Relaxed point defects in GaZr4N4 (P4mm)

Each is one defect in a periodic cell, named by the atoms that it adds and removes. Nearby atoms may have rearranged, and its site needn't be the most stable one. Unless it was free, the lattice is the bulk crystal's, which may come from another functional.

One Ga vacancy (Ga13N56Zr56), relaxed in r2SCAN:
125
Lattice="6.4472 6.4472 0 -6.4472 6.4472 0 0 0 19.9845" pbc="T T T"
N 1.611 1.612 -0.001
Zr 0 3.224 0.004
N -4.836 4.835 -0.001
N -1.611 4.835 -0.001
Zr -3.224 6.447 0.015
Zr 3.224 6.447 0
N -1.611 8.059 -0.001
Zr 0 9.671 0.004
N -3.224 3.223 2.303
N 0 3.224 2.284
N 3.224 3.224 2.303
Zr -4.833 4.835 2.295
Zr -1.614 4.835 2.295
Zr 1.614 4.835 2.296
Zr 4.833 4.835 2.296
N -3.224 6.447 2.29
N 0.001 6.447 2.275
N 3.224 6.447 2.281
N 6.446 6.447 2.275
Zr -4.833 8.059 2.295
Zr -1.614 8.059 2.295
Zr 1.614 8.06 2.296
Zr 4.833 8.06 2.296
N 0 9.671 2.284
Zr -3.224 3.233 4.604
Zr 0 3.224 4.572
Zr -6.438 6.447 4.569
Zr -3.224 6.447 4.579
Zr -0.009 6.447 4.569
Zr 3.224 6.447 4.568
Zr -3.224 9.661 4.604
Zr 0 9.671 4.572
N -1.613 1.612 4.659
N 1.613 1.613 4.675
N -4.835 4.834 4.675
N -1.613 4.834 4.675
N 1.613 4.835 4.659
N 4.834 4.835 4.659
N -1.613 8.06 4.675
N 1.613 8.059 4.659
N 0 3.224 6.827
N -6.444 6.447 6.808
N -3.224 6.447 6.826
N -0.003 6.447 6.808
N 3.224 6.447 6.823
N 0 9.671 6.827
Zr -1.591 1.591 6.938
N -3.224 3.231 6.869
Zr 1.591 4.857 6.938
Zr 4.856 4.857 6.938
Zr 1.591 8.038 6.938
N -3.224 9.664 6.869
Zr 1.582 1.589 6.967
Zr -1.582 4.858 6.967
Zr -1.582 8.036 6.967
Zr 1.582 11.305 6.967
Ga 3.224 3.239 9.01
Ga 3.224 9.656 9.01
Ga -1.362 1.417 9.85
Ga 1.362 5.031 9.85
Ga 1.362 7.864 9.85
Ga -1.362 11.478 9.85
Ga -4.791 5.128 10.014
Ga -1.656 5.128 10.014
Ga -4.791 7.766 10.014
Ga -1.656 7.766 10.014
Ga 0 3.224 11.028
Ga 0 9.671 11.028
Ga 3.224 6.447 11.056
Zr -1.608 1.628 13.047
Zr 1.608 4.819 13.047
Zr -4.797 4.867 13.033
Zr -1.651 4.867 13.033
Zr -4.797 8.027 13.033
Zr -1.651 8.027 13.033
Zr 1.608 8.075 13.047
Zr -1.608 11.266 13.047
N 0 3.224 13.127
N 3.224 6.447 13.138
N 0 9.671 13.127
N -3.224 3.226 13.158
N -3.224 6.447 13.168
N 0.003 6.447 13.163
N 6.444 6.447 13.163
N -3.224 9.669 13.158
N -1.61 1.613 15.312
N -4.835 4.837 15.318
N -1.612 4.837 15.318
N 1.61 4.834 15.312
N -4.835 8.057 15.318
N -1.612 8.057 15.318
N 1.61 8.06 15.312
N -1.61 11.282 15.312
Zr -3.224 3.229 15.416
Zr 0 3.224 15.396
Zr -6.445 6.447 15.412
Zr -3.224 6.447 15.424
Zr -0.003 6.447 15.412
Zr 3.224 6.447 15.4
Zr -3.224 9.666 15.416
Zr 0 9.671 15.396
N -0.001 0 17.698
Zr -1.609 1.613 17.683
Zr 1.611 1.61 17.688
N -3.224 3.223 17.7
N 0 3.224 17.688
N 3.224 3.224 17.7
Zr -4.836 4.837 17.688
Zr -1.611 4.837 17.688
Zr 1.609 4.834 17.683
N -3.224 6.447 17.716
N 0.001 6.447 17.698
N 3.224 6.447 17.688
Zr -1.611 8.057 17.688
Zr 1.609 8.06 17.683
N 0 9.671 17.688
Zr -1.609 11.282 17.683
Zr 0 0 19.975
N -1.612 1.612 19.982
Zr -3.224 3.224 19.979
Zr 3.224 3.223 19.979
N 1.612 4.835 19.982
N 4.835 4.835 19.982
Zr 0 6.447 19.975
N 1.612 8.059 19.982
